Relaxed point defects in Sr2NiO4 (Pnma)

Each is one defect in a periodic cell, named by the atoms that it adds and removes. Nearby atoms may have rearranged, and its site needn't be the most stable one. Unless it was free, the lattice is the bulk crystal's, which may come from another functional.

One O vacancy (Ni16O63Sr32, net moment 1.2 μB), relaxed in r2SCAN:
111
Lattice="-7.1906 0.0248 10.0529 7.1906 -0.0248 10.0529 21.5327 11.2079 0" pbc="T T T"
O 20.339 11.078 1.397
Sr 17.871 9.957 1.939
O 5.575 2.471 2.228
Sr 7.14 4.172 3.047
O 9.116 5.693 3.047
O 1.865 0.113 3.054
O 16.703 8.566 3.621
Ni 1.477 1.36 4.232
Sr 4.482 1.483 4.226
Ni 15.847 7.048 4.201
Sr 11.791 7.149 4.309
O 19.054 10.261 4.341
O 14.218 7.619 4.543
O 7.347 4.374 5.578
O 21.687 10.217 5.581
O 2.461 1.026 5.766
Sr 9.73 4.152 5.788
Ni 5.607 4.275 5.848
O 9.588 6.752 5.751
O 16.801 6.77 5.754
Sr 16.802 9.825 5.802
Ni 19.977 9.934 5.898
O 5.084 2.61 6.319
O 12.149 8.603 6.377
O 19.416 8.336 6.487
Sr 0.043 1.323 7.014
O 12.255 5.546 7.035
Sr 14.361 6.944 6.979
Sr 7.256 1.422 7.115
O 19.476 11.075 7.179
O 15.83 8.701 7.829
O 1.612 3.01 7.87
O 8.823 3.047 7.953
Sr 3.667 1.463 8.087
Sr 17.942 7.095 8.092
Sr 10.76 7.161 8.092
O 8.585 5.721 8.639
O 15.781 5.666 8.588
O 1.395 0.077 8.689
O -5.733 0.157 8.728
Ni 2.099 4.16 9.155
Ni 9.306 4.195 9.232
Sr 13.332 4.311 9.176
Ni 16.401 9.749 9.182
Sr 20.512 9.699 9.199
Ni 23.585 9.703 9.182
Sr 6.162 4.298 9.281
O 13.183 7.239 9.324
O 20.368 7.166 9.345
Sr 13.332 9.763 9.322
O -1.134 1.834 9.407
O 6.05 1.766 9.373
O 18.107 9.373 9.431
O 3.786 3.766 9.459
O 10.994 3.795 9.519
O 3.462 1.002 10.617
O 10.591 6.53 10.62
O 17.778 6.476 10.599
O 1.207 3.89 10.746
O 22.71 9.27 10.734
O -3.735 1.076 10.803
Sr 1.03 1.353 10.818
O 8.397 3.838 10.793
Sr 15.374 6.769 10.832
O 15.543 9.324 10.752
Sr 8.214 1.261 10.892
Ni -2.007 1.372 10.91
Ni 5.145 1.367 10.922
Sr 8.172 6.805 10.859
Ni 19.437 6.899 10.918
Ni 12.247 6.979 10.901
O 20.273 10.984 11.326
O 13.137 5.461 11.429
O 5.922 5.443 11.5
Sr 3.557 4.213 12.003
Sr 10.8 4.226 12.03
Sr 17.905 9.867 11.95
O 19.759 8.141 12.104
O 12.572 8.256 12.057
O 5.468 2.563 12.166
O 1.65 0.217 12.894
Sr 21.49 9.674 13.035
O 9.049 5.793 13.113
Sr 14.318 9.675 13.133
Sr 7.176 4.076 13.158
O 16.69 8.486 13.628
O 2.171 2.712 13.701
O 9.534 2.855 13.694
Ni 15.88 6.964 14.215
Ni 1.545 1.179 14.333
O 11.94 4.656 14.339
Sr 11.728 7.221 14.317
O 19.172 10.186 14.318
Sr 4.596 1.598 14.415
O 4.713 4.517 14.358
O 14.178 7.328 14.448
O 7.028 1.857 14.585
O 21.646 10.902 15.308
O 7.341 4.736 15.627
Sr 9.704 4.24 15.833
Sr 16.896 9.731 15.795
O 2.399 1.236 15.886
Ni 5.655 4.318 15.928
Ni 20.079 10.085 15.87
O 5.068 2.785 16.623
Sr 14.37 6.895 16.991
O 12.253 5.36 17.175
O 19.788 10.988 17.338
O 15.86 8.627 17.922
Sr 3.63 1.534 18.258
O 18.099 9.384 19.514
